Relaxed structures from a DFT study of La on Hf's site in a stack of monoclinic HfO2(001) between TiN(111) electrodes

They can include metastable forms and reference structures, such as a clean host or a free molecule. Learned potentials proposed many of the starting structures, and made any amorphous part.

A periodic cell (Hf71LaN60O144Ti80, net moment 0.4 μB), relaxed in r2SCAN:
356
Lattice="15.3412 0 0 0 10.3626 0 -0.6477 1.15 25.4566" pbc="T T T"
Ti 4.872 2.7 0.048
Ti 4.851 7.963 0.005
Ti 9.406 0.083 0.127
Ti 0.281 0.215 0.067
Ti 6.443 0.167 0.068
Ti 1.738 2.717 0.1
Ti 7.953 2.779 0.083
Ti 9.415 5.332 0.106
Ti 0.24 5.402 0.091
Ti 1.739 7.935 0.108
Ti 7.9 7.946 0.058
N 1.847 0.996 1.127
N 4.847 1.001 1.138
N 11.031 1.017 1.124
N 14.074 1.049 1.122
N 0.254 3.616 1.145
N 3.333 3.595 1.123
N 6.395 3.63 1.124
N 12.549 3.648 1.113
N 1.829 6.179 1.105
N 4.846 6.19 1.112
N 11.024 6.199 1.097
N 14.035 6.237 1.123
N 0.225 8.802 1.132
N 3.32 8.769 1.148
N 12.529 8.825 1.093
N 7.933 1.031 1.213
N 9.491 3.596 1.161
N 7.927 6.205 1.165
N 9.473 8.746 1.173
N 6.404 8.771 1.16
Ti 3.329 1.838 2.318
Ti 12.558 1.879 2.278
Ti 1.817 4.483 2.321
Ti 4.855 4.457 2.28
Ti 11.03 4.479 2.305
Ti 14.05 4.478 2.3
Ti 3.325 7.024 2.302
Ti 6.404 7.037 2.343
Ti 9.469 7.081 2.335
Ti 12.538 7.053 2.26
Ti 4.859 9.641 2.319
Ti 1.81 9.652 2.325
Ti 11.02 9.66 2.331
Ti 14.051 9.657 2.29
Ti 0.267 1.877 2.37
Ti 6.413 1.891 2.354
Ti 9.456 1.907 2.36
Ti 7.918 4.479 2.353
Ti 0.247 7.074 2.353
Ti 7.935 9.639 2.376
N 12.536 0.173 3.549
N 12.537 5.356 3.547
N 14.053 7.938 3.548
N 1.787 2.724 3.58
N 4.848 2.733 3.556
N 7.942 2.752 3.59
N 11.02 2.759 3.568
N 14.06 2.755 3.555
N 0.257 5.327 3.57
N 3.322 5.326 3.565
N 6.389 5.331 3.565
N 9.485 5.335 3.582
N 1.791 7.904 3.582
N 4.858 7.909 3.565
N 7.94 7.917 3.59
N 11.016 7.935 3.567
N 0.251 10.501 3.569
N 3.314 10.494 3.57
N 6.392 10.506 3.571
N 9.491 10.519 3.587
Ti 1.775 0.987 4.834
Ti 4.849 0.975 4.789
Ti 7.931 1.02 4.795
Ti 14.069 1.031 4.797
Ti 11.011 1.051 4.834
Ti 0.261 3.623 4.795
Ti 3.3 3.585 4.779
Ti 6.397 3.592 4.78
Ti 12.531 3.608 4.816
Ti 1.774 6.172 4.833
Ti 4.847 6.17 4.795
Ti 7.937 6.213 4.807
Ti 11.007 6.23 4.824
Ti 14.074 6.218 4.794
Ti 0.265 8.8 4.79
Ti 3.312 8.752 4.81
Ti 6.397 8.775 4.809
Ti 9.47 8.801 4.848
Ti 12.543 8.792 4.807
Ti 9.464 3.614 4.85
N 0.255 1.84 6.012
N 3.301 1.829 5.987
N 6.385 1.843 5.959
N 9.492 1.882 6.002
N 12.498 1.932 6.033
N 1.796 4.426 6.014
N 4.834 4.471 5.968
N 7.925 4.456 6.011
N 11.017 4.49 6.014
N 14.074 4.471 5.991
N 0.259 7.025 6.013
N 3.332 7.026 6.017
N 6.397 7.039 5.996
N 9.503 7.077 6.005
N 12.509 7.111 6.022
N 1.8 9.605 6.017
N 4.841 9.652 5.981
N 7.925 9.655 6.017
N 11.018 9.678 6.012
N 14.079 9.65 5.986
Ti 4.857 2.73 6.998
Ti 1.777 2.699 7.128
Ti 7.905 2.669 7.129
Ti 14.084 2.708 7.089
Ti 0.247 5.239 7.145
Ti 6.397 5.272 7.052
Ti 9.469 5.383 7.091
Ti 12.612 5.369 7.065
Ti 1.778 7.878 7.134
Ti 4.909 7.948 7.07
Ti 7.948 7.886 7.14
Ti 14.093 7.894 7.089
Ti 0.248 10.415 7.149
Ti 6.408 10.464 7.088
Ti 9.461 10.554 7.109
Ti 12.617 10.55 7.063
Ti 3.332 5.283 7.164
Ti 11.037 8.033 7.247
Ti 3.344 10.465 7.167
Ti 11.001 2.844 7.272
O 6.191 3.374 8.29
O 13.947 1.053 8.434
O 3.335 3.421 8.374
O 8.041 6.241 8.426
O 13.948 6.253 8.425
O 3.35 8.62 8.385
O 6.328 8.748 8.418
O 7.937 0.889 8.532
O 0.415 3.517 8.536
O 0.413 8.71 8.539
O 11.213 2.863 9.308
O 11.259 8.056 9.277
Hf 4.234 1.784 9.624
Hf 9.536 1.846 9.708
Hf 4.099 6.936 9.657
Hf 9.573 7.087 9.695
Hf 2.135 4.483 9.823
Hf 2.162 9.722 9.81
Hf 15.003 2.064 9.869
La 7.261 4.522 9.926
Hf 12.241 4.467 9.888
Hf 15.007 7.246 9.872
Hf 12.265 9.671 9.877
Hf 7.266 9.723 9.955
O 5.596 0.513 10.328
O 0.521 5.545 10.44
O 10.637 5.533 10.407
O 10.662 10.733 10.423
O 5.46 5.836 10.508
O 0.563 10.756 10.459
O 13.786 3.401 10.829
O 13.783 8.591 10.832
O 8.749 8.568 10.902
O 3.545 3.323 10.98
O 3.515 8.505 10.989
O 8.862 3.231 11.101
O 3.162 0.729 11.178
O 8.277 0.753 11.246
O 13.498 0.835 11.205
O 3.03 5.884 11.211
O 13.487 6.023 11.207
O 8.43 6.072 11.34
O 0.988 3.194 11.394
O 0.975 8.38 11.394
O 6.314 8.749 11.612
O 6.246 3.524 11.836
O 11.474 8.828 11.85
O 11.539 3.7 11.896
Hf 14.902 4.777 12.142
Hf 14.916 9.955 12.144
Hf 4.696 4.815 12.194
Hf 4.723 9.97 12.152
Hf 9.835 9.988 12.229
Hf 9.858 4.807 12.271
Hf 2.434 2.208 12.561
Hf 7.588 2.229 12.635
Hf 12.678 2.22 12.58
Hf 2.411 7.397 12.563
Hf 7.558 7.43 12.604
Hf 12.675 7.407 12.578
O 0.88 0.895 13.001
O 5.963 0.972 12.986
O 11.028 1.09 12.964
O 0.857 6.086 13.004
O 5.979 6.185 13.024
O 11.055 6.264 12.992
O 14.265 3.274 13.504
O 4.022 8.501 13.539
O 14.264 8.459 13.507
O 3.994 3.312 13.572
O 9.139 8.494 13.581
O 9.155 3.326 13.655
O 13.814 0.623 13.819
O 3.566 0.676 13.783
O 8.694 0.667 13.846
O 13.806 5.806 13.826
O 3.575 5.869 13.804
O 8.699 5.855 13.889
O 1.591 3.036 14.285
O 1.599 8.214 14.296
O 6.75 8.192 14.4
O 6.786 2.947 14.455
O 11.971 2.865 14.522
O 11.961 8.067 14.509
Hf 0.005 1.751 14.769
Hf 5.129 1.769 14.784
Hf 10.251 1.776 14.83
Hf -0.003 6.932 14.777
Hf 5.134 6.958 14.799
Hf 10.255 6.95 14.834
Hf 2.889 4.37 15.195
Hf 13.135 4.357 15.231
Hf 13.138 9.54 15.231
Hf 2.892 9.558 15.186
Hf 8.018 9.559 15.234
Hf 8.026 4.374 15.253
O 11.437 10.636 15.538
O 11.436 5.458 15.553
O 1.266 5.581 15.589
O 6.368 5.56 15.609
O 6.364 10.728 15.596
O 1.265 10.754 15.586
O 4.457 3.261 16.167
O 9.598 3.26 16.229
O 14.705 3.251 16.157
O 4.451 8.445 16.163
O 9.589 8.443 16.207
O 14.707 8.432 16.171
O 3.999 5.904 16.437
O 14.233 5.918 16.445
O 3.998 11.086 16.412
O 9.114 11.094 16.436
O 14.239 11.095 16.439
O 9.123 5.914 16.473
O 2.097 3.618 16.999
O 2.104 8.801 17.012
O 7.221 8.791 17.05
O 7.218 3.624 17.059
O 12.41 8.899 17.149
O 12.417 3.722 17.157
Hf 0.459 4.815 17.412
Hf 5.564 4.797 17.419
Hf 10.69 4.802 17.44
Hf 0.459 9.988 17.415
Hf 5.56 9.971 17.406
Hf 10.679 9.973 17.416
Hf 3.329 2.209 17.816
Hf 8.458 2.211 17.842
Hf 13.595 2.21 17.844
Hf 3.325 7.387 17.83
Hf 8.464 7.392 17.861
Hf 13.586 7.397 17.863
O 11.862 1.128 18.111
O 11.856 6.333 18.129
O 6.819 0.99 18.233
O 1.673 1.05 18.177
O 1.681 6.218 18.202
O 6.819 6.185 18.246
O -0.193 3.334 18.784
O 4.891 3.315 18.784
O 10.018 3.308 18.811
O -0.192 8.515 18.817
O 4.892 8.493 18.784
O 10.019 8.503 18.826
O 4.44 11.038 19.028
O 9.534 11.009 19.02
O 9.555 5.842 19.062
O 4.448 5.859 19.072
O 14.676 5.857 19.063
O 14.674 11.024 19.065
O 2.541 2.946 19.646
O 7.635 2.966 19.636
O 2.538 8.116 19.668
O 7.647 8.142 19.678
O 12.886 2.806 19.781
O 12.865 8.018 19.807
Hf 11.153 1.722 20.002
Hf 6.014 1.76 20.024
Hf 11.138 6.93 20.043
Hf 0.885 1.783 20.056
Hf 6.031 6.932 20.051
Hf 0.876 6.965 20.076
Hf 3.729 4.38 20.433
Hf 14.023 4.375 20.45
Hf 3.733 9.565 20.415
Hf 8.91 4.351 20.451
Hf 8.879 9.586 20.457
Hf 14.031 9.56 20.487
O 12.309 5.444 20.674
O 12.315 10.598 20.714
O 2.103 5.557 20.818
O 2.107 10.73 20.783
O 7.29 5.583 20.959
O 7.247 10.762 20.974
O 10.557 3.293 21.337
O 0.209 3.229 21.423
O 5.296 3.23 21.383
O 5.317 8.423 21.381
O 10.458 8.461 21.421
O 0.196 8.4 21.49
O 4.869 11.06 21.632
O 9.95 11.068 21.558
O 4.914 5.838 21.715
O -0.267 5.862 21.707
O 9.953 5.88 21.67
O -0.263 11.047 21.692
O 8.105 3.467 22.18
O 2.935 3.664 22.242
O 7.997 8.713 22.308
O 2.992 8.879 22.271
O 13.278 3.852 22.389
O 13.288 9.079 22.534
Hf 6.437 4.593 22.617
Hf 1.272 4.754 22.714
Hf 11.53 4.78 22.685
Hf 1.319 9.948 22.737
Hf 6.314 9.861 22.655
Hf 11.457 9.932 22.702
Hf 14.044 2.042 22.853
Hf 4.034 2.145 22.939
Hf 9.683 2.298 22.945
Hf 4.104 7.323 22.927
Hf 14.086 7.262 22.912
Hf 9.399 7.453 22.943
O 12.108 1.481 23.1
O 12.178 6.624 23.163
O 2.262 1.261 23.326
O 2.474 6.279 23.317
O 5.669 3.117 24.07
O 5.719 8.302 24.09
O -0.12 3.063 24.188
O 7.354 5.632 24.152
O 4.529 10.795 24.224
O 7.255 10.789 24.233
O 10.123 10.93 24.233
O 8.722 2.962 24.542
Ti 11.93 1.308 25.246
Ti 2.678 1.196 25.345
Ti 2.647 6.416 25.326
Ti 11.92 6.501 25.265
Ti 10.384 3.901 25.416
Ti 13.458 3.924 25.439
Ti 5.777 6.52 25.447
Ti 10.341 9.108 25.406
Ti 13.431 9.133 25.385

A periodic cell (Hf71LaN60O144Ti80, net moment 0.5 μB), relaxed in r2SCAN:
356
Lattice="15.3412 0 0 0 10.3626 0 -0.6477 1.15 25.4566" pbc="T T T"
Ti 4.868 7.977 0.005
Ti 9.426 0.097 0.125
Ti 0.307 0.228 0.071
Ti 6.465 0.179 0.067
Ti 1.763 2.731 0.109
Ti 4.891 2.715 0.053
Ti 7.973 2.798 0.084
Ti 9.438 5.345 0.103
Ti 0.265 5.413 0.093
Ti 1.762 7.947 0.116
Ti 7.92 7.961 0.053
N 1.873 1.012 1.135
N 4.869 1.018 1.144
N 11.057 1.027 1.119
N 14.101 1.062 1.125
N 3.359 3.609 1.134
N 6.415 3.646 1.124
N 12.575 3.659 1.111
N 1.853 6.193 1.113
N 4.869 6.204 1.114
N 11.048 6.212 1.091
N 14.062 6.25 1.125
N 0.252 8.817 1.137
N 12.555 8.838 1.092
N 7.953 1.05 1.211
N 0.282 3.63 1.151
N 9.514 3.607 1.158
N 7.95 6.22 1.16
N 3.343 8.785 1.155
N 6.423 8.788 1.159
N 9.496 8.76 1.169
Ti 3.354 1.856 2.337
Ti 12.583 1.892 2.276
Ti 1.845 4.497 2.333
Ti 4.884 4.473 2.292
Ti 7.936 4.49 2.345
Ti 11.057 4.492 2.295
Ti 14.077 4.492 2.304
Ti 3.352 7.042 2.31
Ti 6.428 7.056 2.332
Ti 9.494 7.096 2.33
Ti 12.565 7.065 2.258
Ti 1.834 9.669 2.33
Ti 4.883 9.661 2.322
Ti 11.05 9.672 2.323
Ti 14.079 9.671 2.293
Ti 0.297 1.894 2.373
Ti 6.436 1.913 2.352
Ti 9.479 1.916 2.36
Ti 0.274 7.087 2.357
Ti 7.959 9.66 2.373
N 12.562 0.184 3.548
N 12.565 5.368 3.545
N 6.416 0.173 3.572
N 9.52 0.171 3.581
N 1.825 2.742 3.596
N 4.881 2.757 3.577
N 7.962 2.77 3.588
N 11.049 2.77 3.563
N 14.087 2.768 3.555
N 0.289 5.343 3.577
N 3.348 5.34 3.576
N 6.415 5.349 3.559
N 9.518 5.348 3.57
N 1.819 7.92 3.59
N 4.881 7.932 3.56
N 7.966 7.94 3.575
N 11.044 7.947 3.561
N 14.081 7.951 3.551
N 0.284 10.517 3.575
N 3.347 10.52 3.584
Ti 1.8 1.001 4.84
Ti 4.892 1.019 4.818
Ti 7.953 1.04 4.796
Ti 14.102 1.044 4.795
Ti 11.037 1.059 4.832
Ti 0.286 3.632 4.798
Ti 3.346 3.616 4.814
Ti 6.428 3.61 4.813
Ti 9.503 3.641 4.834
Ti 12.558 3.622 4.814
Ti 1.809 6.192 4.846
Ti 4.862 6.199 4.792
Ti 7.98 6.229 4.768
Ti 11.047 6.244 4.821
Ti 14.104 6.226 4.793
Ti 0.297 8.811 4.801
Ti 3.335 8.79 4.811
Ti 6.424 8.793 4.795
Ti 9.501 8.826 4.835
Ti 12.564 8.801 4.806
N 0.279 1.856 6.007
N 3.364 1.872 6.024
N 6.411 1.878 6.011
N 9.518 1.897 5.996
N 12.53 1.938 6.028
N 1.829 4.45 6.035
N 4.908 4.502 6.003
N 7.972 4.476 5.972
N 11.046 4.496 6.009
N 14.096 4.485 5.99
N 0.291 7.037 6.026
N 3.357 7.045 6.021
N 6.426 7.088 5.953
N 9.531 7.084 5.991
N 12.536 7.12 6.022
N 1.825 9.628 6.021
N 4.876 9.681 5.982
N 7.956 9.679 6.005
N 11.052 9.678 6
N 14.103 9.663 5.99
Ti 6.516 5.431 6.994
Ti 1.793 2.713 7.135
Ti 7.984 2.664 7.109
Ti 14.111 2.724 7.087
Ti 4.909 2.799 7.112
Ti 0.262 5.253 7.139
Ti 9.483 5.372 7.079
Ti 12.628 5.374 7.064
Ti 1.817 7.91 7.141
Ti 7.965 7.913 7.118
Ti 14.109 7.902 7.086
Ti 4.923 7.983 7.068
Ti 0.27 10.439 7.146
Ti 6.458 10.483 7.084
Ti 9.511 10.534 7.107
Ti 12.636 10.553 7.066
Ti 3.411 5.292 7.202
Ti 3.359 10.481 7.169
Ti 11.024 2.842 7.274
Ti 11.039 8.033 7.252
O 13.984 1.076 8.409
O 3.273 3.422 8.384
O 8.011 6.224 8.381
O 13.973 6.263 8.411
O 3.39 8.646 8.413
O 6.372 8.752 8.386
O 7.989 0.827 8.527
O 0.421 3.509 8.541
O 0.425 8.703 8.553
O 5.863 2.657 8.873
O 11.209 2.843 9.3
O 11.211 8.029 9.277
Hf 4.258 1.779 9.664
Hf 9.511 1.851 9.703
Hf 4.089 6.914 9.662
Hf 9.51 7.04 9.681
La 7.087 4.421 9.803
Hf 2.125 4.469 9.845
Hf 2.125 9.664 9.842
Hf 14.995 2.061 9.885
Hf 12.217 4.454 9.895
Hf 14.996 7.238 9.884
Hf 12.214 9.633 9.887
Hf 7.236 9.696 9.982
O 5.496 10.694 10.34
O 0.498 5.53 10.447
O 10.618 5.525 10.4
O 10.61 10.704 10.411
O 5.451 5.847 10.549
O 0.537 10.74 10.465
O 13.759 3.382 10.837
O 13.752 8.568 10.837
O 8.727 8.53 10.901
O 3.512 3.296 11.004
O 3.476 8.457 11.016
O 8.786 3.234 11.051
O 3.12 0.671 11.217
O 8.232 0.738 11.244
O 13.466 0.819 11.194
O 3.01 5.858 11.221
O 13.46 6 11.201
O 8.346 6.006 11.278
O 0.964 3.174 11.398
O 0.949 8.366 11.395
O 6.301 8.696 11.641
O 6.208 3.513 11.843
O 11.484 3.667 11.874
O 11.448 8.817 11.856
Hf 14.877 4.759 12.146
Hf 14.875 9.941 12.146
Hf 4.673 4.798 12.213
Hf 9.79 4.784 12.227
Hf 4.697 9.925 12.17
Hf 9.795 9.966 12.225
Hf 2.413 2.17 12.569
Hf 7.545 2.22 12.62
Hf 12.641 2.205 12.572
Hf 2.39 7.368 12.581
Hf 7.535 7.369 12.597
Hf 12.638 7.379 12.576
O 0.842 0.876 13.006
O 5.925 0.961 12.977
O 10.995 1.069 12.952
O 0.827 6.069 13.009
O 11.01 6.238 12.972
O 5.952 6.148 13.056
O 14.233 3.256 13.503
O 14.232 8.439 13.507
O 3.966 3.288 13.586
O 9.121 3.301 13.63
O 3.993 8.464 13.564
O 9.11 8.463 13.572
O 8.665 0.641 13.839
O 3.54 0.652 13.804
O 3.542 5.848 13.815
O 13.775 5.788 13.823
O 13.779 10.968 13.814
O 8.665 5.826 13.865
O 1.563 3.014 14.29
O 1.567 8.199 14.302
O 6.73 8.16 14.406
O 6.76 2.926 14.456
O 11.938 2.85 14.511
O 11.932 8.041 14.505
Hf -0.024 1.733 14.768
Hf 5.102 1.75 14.789
Hf 10.219 1.757 14.817
Hf -0.033 6.916 14.778
Hf 5.11 6.939 14.813
Hf 10.224 6.928 14.818
Hf 2.862 4.346 15.2
Hf 13.108 4.337 15.225
Hf 7.998 4.351 15.245
Hf 2.867 9.538 15.197
Hf 7.991 9.533 15.225
Hf 13.109 9.52 15.226
O 11.413 5.442 15.545
O 11.41 10.62 15.528
O 6.35 5.542 15.619
O 1.242 5.567 15.59
O 1.241 10.738 15.589
O 6.339 10.706 15.592
O 4.436 3.245 16.175
O 9.574 3.246 16.216
O 14.681 3.236 16.157
O 4.431 8.431 16.178
O 9.568 8.426 16.2
O 14.682 8.419 16.172
O 3.979 5.888 16.445
O 14.209 5.904 16.443
O 3.978 11.071 16.422
O 9.091 11.081 16.431
O 14.213 11.08 16.435
O 9.098 5.9 16.46
O 2.075 3.604 17.006
O 2.08 8.786 17.02
O 7.199 3.609 17.058
O 7.203 8.78 17.052
O 12.387 8.885 17.144
O 12.393 3.708 17.15
Hf 0.44 4.807 17.411
Hf 5.549 4.786 17.424
Hf 10.67 4.793 17.43
Hf 0.438 9.98 17.416
Hf 5.544 9.961 17.409
Hf 10.658 9.963 17.409
Hf 3.315 2.198 17.82
Hf 8.443 2.199 17.837
Hf 13.577 2.199 17.839
Hf 3.311 7.377 17.836
Hf 8.448 7.381 17.856
Hf 13.569 7.388 17.861
O 11.844 1.118 18.104
O 11.84 6.321 18.125
O 1.657 1.04 18.179
O 6.803 0.983 18.233
O 1.666 6.208 18.205
O 6.805 6.176 18.25
O -0.21 3.325 18.783
O 4.877 3.306 18.79
O 10.003 3.3 18.803
O -0.209 8.506 18.817
O 4.88 8.485 18.791
O 10.004 8.494 18.821
O 4.427 11.031 19.032
O 9.518 11.001 19.017
O 9.54 5.834 19.056
O 4.435 5.853 19.077
O 14.661 5.85 19.062
O 14.657 11.017 19.062
O 7.624 2.962 19.635
O 2.529 2.941 19.651
O 2.526 8.11 19.674
O 7.636 8.138 19.677
O 12.871 2.801 19.776
O 12.851 8.011 19.803
Hf 11.14 1.716 19.995
Hf 6.001 1.759 20.023
Hf 11.124 6.925 20.037
Hf 0.872 1.777 20.053
Hf 6.019 6.931 20.052
Hf 0.864 6.959 20.076
Hf 8.898 4.345 20.445
Hf 3.717 4.376 20.437
Hf 14.011 4.369 20.446
Hf 3.723 9.561 20.417
Hf 8.866 9.581 20.455
Hf 14.019 9.554 20.485
O 12.298 5.44 20.67
O 12.3 10.588 20.703
O 2.093 5.555 20.824
O 2.096 10.726 20.785
O 7.285 5.584 20.959
O 7.238 10.763 20.974
O 10.55 3.292 21.331
O 0.202 3.227 21.422
O 5.292 3.235 21.387
O 5.312 8.428 21.385
O 10.447 8.457 21.42
O 0.191 8.398 21.491
O 4.86 11.065 21.631
O 9.943 11.068 21.557
O 4.909 5.841 21.717
O -0.275 5.859 21.707
O 9.946 5.879 21.668
O -0.271 11.046 21.689
O 8.099 3.467 22.18
O 2.929 3.667 22.249
O 7.986 8.716 22.308
O 2.987 8.882 22.276
O 13.274 3.852 22.387
O 13.283 9.075 22.524
Hf 6.435 4.602 22.619
Hf 1.267 4.758 22.72
Hf 11.527 4.782 22.678
Hf 6.306 9.872 22.658
Hf 11.455 9.934 22.694
Hf 1.317 9.955 22.739
Hf 14.061 2.053 22.857
Hf 4.038 2.154 22.942
Hf 9.675 2.301 22.937
Hf 4.105 7.328 22.931
Hf 14.092 7.265 22.912
Hf 9.379 7.451 22.936
O 12.134 1.471 23.097
O 12.192 6.616 23.167
O 2.27 1.262 23.33
O 2.477 6.282 23.323
O 5.678 3.129 24.072
O 7.375 5.647 24.142
O 5.726 8.312 24.092
O -0.091 3.084 24.185
O 4.546 10.806 24.224
O 7.27 10.802 24.226
O 10.141 10.941 24.231
O 8.74 2.976 24.544
Ti 11.953 1.32 25.241
Ti 2.665 6.428 25.334
Ti 11.945 6.511 25.264
Ti 2.696 1.21 25.351
Ti 10.406 3.909 25.413
Ti 13.484 3.935 25.44
Ti 5.798 6.533 25.445
Ti 10.361 9.118 25.402
Ti 13.456 9.144 25.39
